Relaxed structures: Cmcm YGe(001) on P-3m1 CaCd2Sb2(0001)

5 cells of YGe(001) on 6 of CaCd2Sb2(0001), with [310] along [1-100]; the film is strained by +2.5% and −3.4% in the plane and +0.4% along its normal. The learned potential PET-MAD placed the film on the substrate, for up to three pairs of terminations. DFT then relaxed up to 6 Å on each side of the interface, with the rest of the substrate held and the rest of the film rigid, and the same atoms of each slab alone.

The interface (18 Ca, 36 Cd, 30 Ge, 36 Sb and 30 Y atoms), relaxed in r2SCAN+rVV10:
150
Lattice="0 8.0813 0 -13.9973 0 0 0 0 46.08" pbc="T T F"
Cd -11.666 1.348 6.764
Cd -7.001 1.348 6.764
Cd -2.335 1.348 6.764
Cd -9.334 5.389 6.764
Cd -4.668 5.389 6.764
Cd -0.002 5.389 6.764
Sb -9.334 2.697 7.307
Sb -4.668 2.697 7.307
Sb -0.002 2.697 7.307
Sb -11.667 6.738 7.307
Sb -7.001 6.738 7.307
Sb -2.335 6.738 7.307
Ca -9.331 0 9.272
Ca -4.665 0 9.272
Ca 0.001 0 9.272
Ca -11.664 4.041 9.272
Ca -6.998 4.041 9.272
Ca -2.332 4.041 9.272
Sb -11.664 1.347 11.042
Sb -6.999 1.347 11.042
Sb -2.333 1.347 11.042
Sb -9.332 5.388 11.042
Sb -4.666 5.388 11.042
Sb 0 5.388 11.042
Cd -9.332 2.694 12.057
Cd -4.666 2.694 12.057
Cd 0 2.694 12.057
Cd -11.664 6.734 12.057
Cd -6.999 6.734 12.057
Cd -2.333 6.734 12.057
Cd -11.664 1.347 14.021
Cd -6.999 1.347 14.021
Cd -2.333 1.347 14.021
Cd -9.332 5.388 14.021
Cd -4.666 5.388 14.021
Cd 0 5.388 14.021
Sb -9.332 2.694 15.035
Sb -4.666 2.694 15.035
Sb 0 2.694 15.035
Sb -11.664 6.734 15.035
Sb -6.999 6.734 15.035
Sb -2.333 6.734 15.035
Ca -9.332 0 16.828
Ca -4.666 0 16.828
Ca 0 0 16.828
Ca -11.664 4.041 16.828
Ca -6.999 4.041 16.828
Ca -2.333 4.041 16.828
Sb -11.664 1.347 18.621
Sb -6.999 1.347 18.621
Sb -2.333 1.347 18.621
Sb -9.332 5.388 18.621
Sb -4.666 5.388 18.621
Sb 0 5.388 18.621
Cd -9.332 2.694 19.636
Cd -4.666 2.694 19.636
Cd 0 2.694 19.636
Cd -11.664 6.734 19.636
Cd -6.999 6.734 19.636
Cd -2.333 6.734 19.636
Cd -11.664 1.347 21.599
Cd -6.999 1.347 21.599
Cd -2.333 1.347 21.599
Cd -9.332 5.388 21.599
Cd -4.666 5.388 21.599
Cd 0 5.388 21.599
Sb -9.328 2.709 22.595
Sb -4.68 2.71 22.598
Sb 0.001 2.688 22.607
Sb -11.641 6.715 22.606
Sb -6.989 6.735 22.599
Sb -2.359 6.737 22.598
Ca -9.232 0.04 24.301
Ca -0.014 7.997 24.331
Ca -4.747 0.103 24.427
Ca -11.631 3.977 24.446
Ca -7.034 4.106 24.396
Ca -2.358 4.059 24.385
Sb -11.562 1.068 25.997
Sb -2.321 1.352 26.178
Sb -7.191 1.622 26.239
Sb -13.932 5.268 26.176
Sb -4.801 5.541 26.189
Sb -9.759 5.524 26.791
Cd -13.851 2.498 26.934
Cd -4.678 2.764 27.01
Cd -2.311 6.674 26.96
Cd -7.195 6.92 27.055
Cd -9.998 2.523 27.781
Cd -12.799 7.278 27.901
Y -9.913 7.635 29.107
Y -7.125 2.616 29.232
Y -1.81 1.176 29.316
Ge -12.686 1.614 29.327
Y -12.991 4.5 29.283
Y -4.507 5.902 29.314
Ge -9.408 4.644 29.396
Ge -1.445 6.259 29.449
Ge -4.115 2.964 29.577
Ge -6.799 7.743 29.575
Y -10.614 2.576 31.203
Ge -11.053 5.696 31.213
Y -13.376 7.487 31.211
Ge -8.265 0.781 31.302
Ge -13.93 2.472 31.36
Ge -5.476 3.997 31.394
Y -2.223 4.215 31.427
Ge -2.684 7.271 31.378
Y -5.006 0.922 31.477
Y -7.777 5.788 31.466
Ge -12.447 1.34 33.294
Y -12.903 4.434 33.308
Ge -9.688 4.55 33.297
Ge -1.229 6.195 33.343
Y -10.15 7.642 33.301
Y -1.717 1.177 33.363
Y -7.355 2.768 33.356
Ge -4.049 2.935 33.401
Y -4.532 6.014 33.393
Ge -6.878 7.796 33.411
Ge -8.303 0.832 35.319
Y -5.043 1.002 35.33
Ge -13.902 2.448 35.319
Y -10.642 2.619 35.33
Ge -5.504 4.065 35.319
Y -2.244 4.235 35.33
Ge -11.103 5.681 35.319
Y -7.843 5.851 35.33
Ge -2.704 7.297 35.319
Y -13.442 7.467 35.33
Ge -12.474 1.349 37.349
Ge -4.076 2.965 37.349
Ge -9.674 4.582 37.349
Ge -1.276 6.198 37.349
Ge -6.875 7.814 37.349
Y -1.734 1.187 37.351
Y -7.333 2.803 37.351
Y -12.932 4.42 37.351
Y -4.534 6.036 37.351
Y -10.133 7.652 37.351
Y -5.074 1.014 39.314
Y -10.673 2.63 39.314
Y -2.274 4.246 39.314
Y -7.873 5.863 39.314
Y -13.472 7.479 39.314
Ge -8.113 0.713 39.365
Ge -13.712 2.329 39.365
Ge -5.314 3.946 39.365
Ge -10.913 5.562 39.365
Ge -2.514 7.178 39.365

The strained slab of Cmcm YGe(001) alone (30 Ge and 30 Y atoms), relaxed in r2SCAN+rVV10:
60
Lattice="0 8.0813 0 -13.9973 0 0 0 0 23.04" pbc="T T F"
Ge -12.644 1.433 6.47
Ge -4.245 3.05 6.47
Ge -9.844 4.666 6.47
Ge -1.446 6.282 6.47
Ge -7.045 7.898 6.47
Y -1.658 1.148 6.559
Y -7.257 2.764 6.559
Y -12.856 4.38 6.559
Y -4.458 5.997 6.559
Y -10.057 7.613 6.559
Ge -8.213 0.783 8.511
Y -4.997 0.954 8.51
Ge -13.812 2.399 8.511
Y -10.596 2.571 8.51
Ge -5.414 4.015 8.511
Y -2.197 4.187 8.51
Ge -11.013 5.632 8.511
Y -7.796 5.803 8.51
Ge -2.615 7.248 8.511
Y -13.395 7.419 8.51
Y -1.698 1.155 10.516
Ge -12.42 1.295 10.529
Y -7.297 2.771 10.516
Ge -4.021 2.912 10.529
Y -12.896 4.388 10.516
Ge -9.62 4.528 10.529
Y -4.497 6.004 10.516
Ge -1.222 6.144 10.529
Y -10.096 7.62 10.516
Ge -6.821 7.761 10.529
Ge -8.261 0.805 12.49
Y -5.001 0.975 12.501
Ge -13.86 2.421 12.49
Y -10.6 2.591 12.501
Ge -5.461 4.038 12.49
Y -2.201 4.208 12.501
Ge -11.06 5.654 12.49
Y -7.8 5.824 12.501
Ge -2.662 7.27 12.49
Y -13.399 7.44 12.501
Y -1.692 1.16 14.522
Ge -12.431 1.322 14.52
Y -7.291 2.776 14.522
Ge -4.033 2.938 14.52
Y -12.89 4.393 14.522
Ge -9.632 4.555 14.52
Y -4.491 6.009 14.522
Ge -1.234 6.171 14.52
Y -10.09 7.625 14.522
Ge -6.832 7.787 14.52
Ge -8.071 0.686 16.536
Y -5.031 0.987 16.485
Ge -13.67 2.302 16.536
Y -10.63 2.603 16.485
Ge -5.271 3.919 16.536
Y -2.232 4.219 16.485
Ge -10.87 5.535 16.536
Y -7.831 5.836 16.485
Ge -2.472 7.151 16.536
Y -13.43 7.452 16.485
